Relaxed structures: Pmmn Cu3Sn(100) on R-3c ScBO3(10-11)

2 cells of Cu3Sn(100) on 2 of ScBO3(10-11), with [001] along [1-210]; the film is strained by +0.2% and −3.5% in the plane and +1.8% along its normal. The learned potential PET-MAD placed the film on the substrate, for up to three pairs of terminations. DFT then relaxed up to 6 Å on each side of the interface, with the rest of the substrate held and the rest of the film rigid, and the same atoms of each slab alone.

The interface (20 B, 36 Cu, 60 O, 20 Sc and 12 Sn atoms), relaxed in r2SCAN+rVV10:
148
Lattice="4.7643 0 0 0 10.5346 0 0 0 48" pbc="T T F"
O 4.233 5.876 7.318
O 1.513 3.309 7.737
Sc 2.425 5.129 7.736
O 3.589 2.131 8.064
O 1.433 6.833 8.24
B 0.049 6.616 8.306
B 2.309 2.34 8.379
O 0.797 9.499 9.249
Sc 0.041 2.993 9.331
O 3.239 4.448 9.421
O 4.107 7.061 9.413
O 1.704 1.785 9.505
Sc 2.354 8.349 9.498
O 1.065 4.731 10.306
B 0.068 9.894 10.308
O 3.444 9.941 10.27
B 2.421 4.713 10.481
O 4.071 2.249 11.184
O 1.694 7.486 11.213
Sc 2.388 0.946 11.295
Sc 4.756 6.229 11.338
O 0.696 10.229 11.513
O 3.049 5.048 11.643
B 0 2.549 12.341
O 1.379 2.561 12.325
O 3.761 7.825 12.324
B 2.389 7.81 12.367
O 3.072 0.137 13.186
O 0.69 5.405 13.186
Sc 2.382 4.13 13.343
Sc 0 9.398 13.343
O 4.075 2.856 13.5
O 1.692 8.123 13.5
O 1.003 0.449 14.339
B 2.382 0.449 14.339
B 0 5.716 14.339
O 3.385 5.716 14.339
O 1.692 3.31 15.177
O 4.075 8.577 15.177
Sc 0 2.035 15.334
Sc 2.382 7.303 15.334
O 3.072 0.761 15.492
O 0.69 6.028 15.492
B 2.382 3.622 16.33
O 3.761 3.622 16.33
B 0 8.889 16.33
O 1.379 8.889 16.33
O 0.69 1.215 17.169
O 3.072 6.482 17.169
Sc 0 5.208 17.326
Sc 2.382 10.475 17.326
O 1.692 3.933 17.483
O 4.075 9.201 17.483
B 0 1.526 18.322
O 3.385 1.526 18.322
O 1.003 6.794 18.322
B 2.382 6.794 18.322
O 4.075 4.387 19.16
O 1.692 9.654 19.16
Sc 2.382 3.113 19.317
Sc 0 8.38 19.317
O 0.69 1.838 19.475
O 3.072 7.106 19.475
B 0 4.699 20.313
O 1.379 4.699 20.313
B 2.382 9.966 20.313
O 3.761 9.966 20.313
O 3.072 2.292 21.151
O 0.69 7.559 21.151
Sc 0 1.018 21.309
Sc 2.382 6.285 21.309
O 4.075 5.011 21.466
O 1.692 10.278 21.466
O 1.001 2.594 22.313
B 2.374 2.607 22.285
O 3.387 7.861 22.314
B 4.764 7.871 22.306
O 4.078 0.194 23.14
O 1.71 5.408 23.067
Sc 0.01 4.188 23.302
Sc 2.383 9.483 23.331
O 3.066 2.93 23.439
O 0.7 8.174 23.458
B 2.356 5.701 24.24
B 4.709 0.522 24.347
O 1.334 0.471 24.378
O 3.725 5.701 24.35
O 3.1 8.629 25.088
Sc 2.42 2.058 25.167
O 0.662 3.326 25.166
O 1.572 5.95 25.335
Sc 0.009 7.405 25.286
O 3.986 0.918 25.412
B 2.488 8.116 26.212
O 3.357 3.609 26.346
B 4.745 3.73 26.286
O 1.215 8.345 26.552
O 3.319 7.175 26.886
Sc 2.413 5.255 27.098
O 0.626 4.342 27.333
Sn 3.391 7.658 29.33
Sn 3.229 2.373 29.435
Cu 0.836 3.783 29.461
Cu 0.903 1.066 29.638
Cu 0.985 8.994 29.616
Cu 3.183 10.275 29.627
Cu 3.102 5.047 29.795
Cu 1.026 6.445 29.76
Cu 0.156 2.408 31.708
Cu 2.429 1.097 31.797
Cu 2.417 3.648 31.793
Sn 0.068 5.031 31.79
Cu 0.189 7.671 31.833
Cu 2.43 8.941 31.799
Sn 0.033 10.287 31.774
Cu 2.46 6.394 31.887
Cu 0.936 1.086 33.943
Sn 3.342 2.396 33.998
Cu 0.94 3.7 33.955
Cu 3.129 5.024 33.991
Cu 0.944 6.353 33.995
Sn 3.346 7.674 34.022
Cu 0.952 8.984 33.987
Cu 3.122 10.31 33.982
Sn 0.032 5.034 36.145
Sn 0.032 10.301 36.145
Cu 2.413 1.076 36.174
Cu 0.237 2.4 36.186
Cu 2.412 3.724 36.174
Cu 2.413 6.343 36.174
Cu 0.237 7.667 36.186
Cu 2.412 8.991 36.174
Cu 0.904 1.044 38.346
Sn 3.295 2.401 38.324
Cu 0.905 3.758 38.344
Cu 3.19 5.034 38.33
Cu 0.904 6.311 38.346
Sn 3.295 7.668 38.324
Cu 0.905 9.025 38.344
Cu 3.19 10.302 38.33
Cu 2.397 1.067 40.425
Cu 2.396 3.735 40.425
Cu 2.397 6.334 40.425
Cu 2.396 9.003 40.425
Cu 0.173 2.402 40.45
Cu 0.173 7.669 40.45
Sn 0.024 5.036 40.778
Sn 0.024 10.303 40.778

The strained slab of Pmmn Cu3Sn(100) alone (36 Cu and 12 Sn atoms), relaxed in r2SCAN+rVV10:
48
Lattice="4.7643 0 0 0 10.5346 0 0 0 25.6" pbc="T T F"
Sn 3.323 2.388 7.094
Sn 3.323 7.655 7.094
Cu 0.964 1.065 7.409
Cu 0.964 3.71 7.409
Cu 3.201 5.021 7.38
Cu 0.964 6.333 7.409
Cu 0.964 8.978 7.409
Cu 3.201 10.289 7.38
Cu 2.464 1.117 9.514
Cu 0.177 2.388 9.492
Cu 2.464 3.659 9.514
Sn 0.055 5.021 9.526
Cu 2.464 6.384 9.514
Cu 0.177 7.655 9.492
Cu 2.464 8.926 9.514
Sn 0.055 10.289 9.527
Cu 0.975 1.085 11.681
Sn 3.376 2.388 11.727
Cu 0.976 3.691 11.681
Cu 3.139 5.022 11.688
Cu 0.976 6.352 11.681
Sn 3.376 7.655 11.727
Cu 0.975 8.959 11.681
Cu 3.14 10.289 11.688
Cu 2.441 1.064 13.883
Cu 0.265 2.388 13.895
Cu 2.439 3.712 13.883
Sn 0.059 5.022 13.854
Cu 2.441 6.331 13.883
Cu 0.265 7.655 13.895
Cu 2.439 8.979 13.883
Sn 0.059 10.289 13.854
Sn 3.322 2.389 16.033
Cu 3.218 5.022 16.039
Sn 3.322 7.656 16.033
Cu 3.218 10.29 16.039
Cu 0.931 1.032 16.054
Cu 0.932 3.746 16.053
Cu 0.931 6.299 16.054
Cu 0.932 9.013 16.053
Cu 2.424 1.055 18.133
Cu 2.423 3.724 18.134
Cu 2.424 6.322 18.133
Cu 2.423 8.991 18.134
Cu 0.2 2.39 18.159
Cu 0.2 7.657 18.159
Sn 0.052 5.024 18.487
Sn 0.052 10.291 18.487
